Relaxed crystal structures

MgCdO2 (Pna21), relaxed in HSE06:
{"group": "Pna2_1", "cell": {"a": 5.92, "b": 6.889, "c": 5.434}, "sites": [["Mg", "4a", 0.0783, 0.1262, 0], ["Cd", "4a", 0.4119, 0.1232, 0.4951], ["O", "4a", 0.4001, 0.1431, 0.9038], ["O", "4a", 0.0634, 0.1071, 0.3615]]}

MgCdO2 (Pna21), relaxed in r2SCANh:
{"group": "Pna2_1", "cell": {"a": 5.904, "b": 6.885, "c": 5.409}, "sites": [["Mg", "4a", 0.0781, 0.1261, 0], ["Cd", "4a", 0.4124, 0.123, 0.4947], ["O", "4a", 0.3999, 0.1437, 0.9049], ["O", "4a", 0.0629, 0.1067, 0.3617]]}

Li2CdO2 (P-3m1), relaxed in HSE06:
{"group": "P-3m1", "cell": {"a": 3.281, "c": 5.406}, "sites": [["Li", "2d", "1/3", "2/3", 0.3735], ["Cd", "1a", 0, 0, 0], ["O", "2d", "1/3", "2/3", 0.7391]]}

PbCu2O2 (C2/c), relaxed in HSE06:
{"group": "C2/c", "cell": {"a": 8.255, "b": 8.478, "c": 5.982, "beta": 132.08}, "sites": [["Pb", "4e", 0, 0.3678, 0.25], ["Cu", "4a", 0, 0, 0], ["Cu", "4c", 0.25, 0.25, 0], ["O", "8f", 0.1678, 0.1794, 0.2044]]}
